Relaxed surfaces of ZnN2W (P3m1)

Miller indices refer to the conventional cell with roughly a = 2.9 Å, c = 11.1 Å. A slab's termination, or an adsorbate's site, needn't be the most stable one. Unless it was free, the lattice is the bulk crystal's, which may come from another functional.

A (0001) slab (8 N, 4 W and 4 Zn atoms), relaxed in r2SCAN with the first 6 atoms held:
16
Lattice="2.9116 0 0 0 5.0431 0 0 0 25.9042" pbc="T T F"
N 0 1.681 11.439
N 1.456 4.203 11.439
Zn 1.456 0.841 12.783
Zn 0 3.362 12.783
N 1.456 0.841 14.642
N 0 3.362 14.642
Zn 0 0.099 7.607
N 0 1.65 8.915
N 1.456 4.256 8.861
W 1.456 0.85 10.141
W 0 3.348 10.073
W 1.456 2.518 15.821
W 0 0.004 15.932
N 1.456 0.879 17.088
N 0 3.317 17.118
Zn 1.456 2.421 18.409

A (11-20) slab (32 N, 16 W and 16 Zn atoms), relaxed in r2SCAN with the first 32 atoms held:
64
Lattice="5.0431 0 0 0 11.1642 0 0 0 24.9307" pbc="T T F"
N 1.681 1.397 10.282
W 3.362 2.675 10.282
N 1.681 3.996 10.282
Zn 3.362 5.34 10.282
N 3.362 7.199 10.282
W 0 8.42 10.282
N 3.362 9.739 10.282
Zn 0 11.091 10.282
N 4.203 1.397 11.737
W 0.841 2.675 11.737
N 4.203 3.996 11.737
Zn 0.841 5.34 11.737
N 0.841 7.199 11.737
W 2.522 8.42 11.737
N 0.841 9.739 11.737
Zn 2.522 11.091 11.737
N 1.681 1.397 13.193
W 3.362 2.675 13.193
N 1.681 3.996 13.193
Zn 3.362 5.34 13.193
N 3.362 7.199 13.193
W 0 8.42 13.193
N 3.362 9.739 13.193
Zn 0 11.091 13.193
N 4.203 1.397 14.649
W 0.841 2.675 14.649
N 4.203 3.996 14.649
Zn 0.841 5.34 14.649
N 0.841 7.199 14.649
W 2.522 8.42 14.649
N 0.841 9.739 14.649
Zn 2.522 11.091 14.649
N 4.721 10.392 6.392
Zn 0.202 1.074 6.542
Zn 2.748 5.917 7.121
N 3.31 7.656 7.196
N 1.999 4.198 7.321
N 1.965 1.404 7.375
W 3.253 2.757 7.495
W 4.793 8.913 7.458
Zn 3.111 10.993 7.874
Zn 0.627 5.405 8.546
N 0.83 7.294 8.635
N 4.252 1.439 8.898
W 0.844 2.665 8.863
N 4.3 3.979 8.869
W 2.534 8.479 8.883
N 0.854 9.743 8.872
N 1.73 1.439 16.033
W 0.012 8.479 16.048
W 3.365 2.665 16.067
N 1.778 3.979 16.062
N 3.376 9.743 16.059
N 3.351 7.294 16.296
Zn 3.148 5.405 16.385
Zn 0.589 10.993 17.057
W 0.732 2.757 17.436
W 2.272 8.913 17.473
N 4.487 1.404 17.556
N 4.52 4.198 17.61
N 0.788 7.656 17.734
Zn 0.227 5.917 17.809
Zn 2.724 1.074 18.388
N 2.2 10.392 18.539

A (0001) slab (4 N, 2 W and 2 Zn atoms), relaxed in r2SCAN with the first 4 atoms held:
8
Lattice="2.9116 0 0 -1.4558 2.5215 0 0 0 24.4338" pbc="T T F"
N 0 1.681 9.968
Zn 1.456 0.841 11.312
N 1.456 0.841 13.172
W 0 0 14.393
N 0 1.681 7.51
W 1.456 0.841 8.585
N 1.456 0.841 15.661
Zn 0 0 17.149

A (10-15) slab (56 N, 28 W and 28 Zn atoms), relaxed in r2SCAN with the first 48 atoms held:
112
Lattice="5.8232 0 0 1.4558 16.8403 0 0 0 25.358" pbc="T T F"
W 2.912 1.806 10.713
W 5.823 1.806 10.713
W 1.456 9.804 10.87
W 4.367 9.804 10.87
N 1.456 16.579 10.914
N 4.367 16.579 10.914
Zn 1.456 5.465 11.042
Zn 4.367 5.465 11.042
N 1.456 7.699 11.028
N 4.367 7.699 11.028
N 1.456 3.31 11.144
N 4.367 3.31 11.144
Zn 2.912 13.458 11.193
Zn 5.823 13.458 11.193
N 2.912 11.309 11.301
N 5.823 11.309 11.301
W 2.912 16.759 12.385
W 5.823 16.759 12.385
W 2.912 7.916 12.541
W 5.823 7.916 12.541
N 2.912 14.691 12.585
N 5.823 14.691 12.585
Zn 2.912 3.577 12.713
Zn 5.823 3.577 12.713
N 2.912 5.811 12.7
N 5.823 5.811 12.7
N 2.912 1.423 12.815
N 5.823 1.423 12.815
Zn 1.456 11.571 12.865
Zn 4.367 11.571 12.865
N 1.456 9.421 12.973
N 4.367 9.421 12.973
W 1.456 14.871 14.057
W 4.367 14.871 14.057
W 1.456 6.028 14.213
W 4.367 6.028 14.213
N 1.456 12.803 14.257
N 4.367 12.803 14.257
Zn 1.456 1.69 14.385
Zn 4.367 1.69 14.385
N 1.456 3.923 14.371
N 4.367 3.923 14.371
Zn 2.912 9.683 14.537
Zn 5.823 9.683 14.537
N 2.912 16.375 14.487
N 5.823 16.375 14.487
N 2.912 7.533 14.645
N 5.823 7.533 14.645
Zn 4.378 10.177 6.547
Zn 4.667 2.211 6.61
Zn 1.438 10.173 6.563
N 1.441 6.873 7.406
Zn 2.606 1.455 7.472
N 2.925 3.592 7.532
N 5.799 3.573 7.48
N 4.355 6.997 7.638
W 2.95 5.564 7.683
W 5.752 5.563 7.662
N 4.368 11.744 7.711
N 1.456 11.752 7.708
Zn 2.885 8.409 7.863
Zn 5.836 8.396 7.883
W 1.456 13.75 7.922
W 4.37 13.747 7.919
N 2.917 15.034 7.966
N 5.823 15.028 7.992
W 1.44 3.638 9.024
W 4.359 3.632 9.068
N 1.493 1.545 9.186
N 4.35 1.575 9.237
W 2.912 11.699 9.22
W 5.824 11.699 9.222
Zn 5.832 16.405 9.346
N 2.906 9.643 9.387
N 5.828 9.643 9.388
Zn 2.894 16.312 9.434
N 2.903 5.143 9.535
N 5.813 5.131 9.512
N 1.457 13.199 9.772
N 4.367 13.199 9.77
W 2.913 13.04 15.699
W 5.826 13.04 15.7
N 2.912 1.977 15.842
N 5.824 1.977 15.842
W 2.912 4.103 15.904
W 5.824 4.103 15.905
N 2.931 10.92 16.065
N 5.842 10.916 16.065
N 1.456 14.502 16.127
N 4.368 14.502 16.127
Zn 1.456 16.615 16.147
Zn 4.368 16.619 16.142
N 1.456 5.54 16.279
N 4.366 5.542 16.279
Zn 2.888 6.991 16.787
Zn 5.789 6.99 16.771
W 1.456 1.985 17.396
W 4.368 1.985 17.395
W 1.458 11.391 17.512
W 4.375 11.358 17.486
N 1.457 0.105 17.683
N 4.368 0.105 17.683
Zn 2.92 14.852 17.739
Zn 5.814 14.852 17.736
N 2.931 12.755 17.835
N 5.829 12.754 17.845
N 2.912 3.076 18.016
N 5.824 3.075 18.018
Zn 6.019 8.749 18.32
Zn 2.954 8.754 18.355
N 4.493 9.92 18.601
N 1.568 10.085 18.757

A (01-14) slab (24 N, 12 W and 12 Zn atoms), relaxed in r2SCAN with the first 20 atoms held:
48
Lattice="2.9116 0 0 0 15.0456 0 0 0 25.8139" pbc="T T F"
N 0 14.956 10.83
N 1.456 3.528 10.96
W 0 9.629 11.112
Zn 1.456 13.301 11.192
N 1.456 8.159 11.307
N 0 11.734 11.475
W 0 3.111 12.469
Zn 1.456 6.78 12.553
N 1.456 1.6 12.701
N 0 5.219 12.831
W 1.456 11.319 12.983
Zn 0 14.991 13.063
N 0 9.85 13.178
N 1.456 13.425 13.346
W 1.456 4.802 14.34
Zn 0 8.47 14.424
N 0 3.291 14.572
N 1.456 6.909 14.702
Zn 1.456 1.636 14.935
W 0 13.009 14.854
Zn 0.001 9.892 7.073
N 1.456 4.708 7.488
W 0 6.061 7.679
N 0 8.057 7.723
Zn 1.456 2.922 8.15
Zn 1.456 11.481 8.435
N 1.456 13.391 8.636
W 0 14.743 8.871
N 0 1.769 9.016
W 1.456 7.91 9.245
N 0 6.417 9.56
N 1.456 9.938 9.654
W 1.456 1.476 10.572
Zn 0 4.892 10.605
N 1.455 11.581 15.027
N 0 0.047 15.197
W 0 6.451 16.235
Zn 1.462 10.23 16.257
N 1.456 4.953 16.439
N 0.001 8.628 16.424
W 1.456 14.808 16.661
Zn 2.911 3.068 16.909
N 1.455 1.627 17.136
N 0 13.416 17.153
W 1.457 8.311 17.932
Zn 0.002 11.65 18.08
N 1.458 10.277 18.295
N 0 7.111 18.366
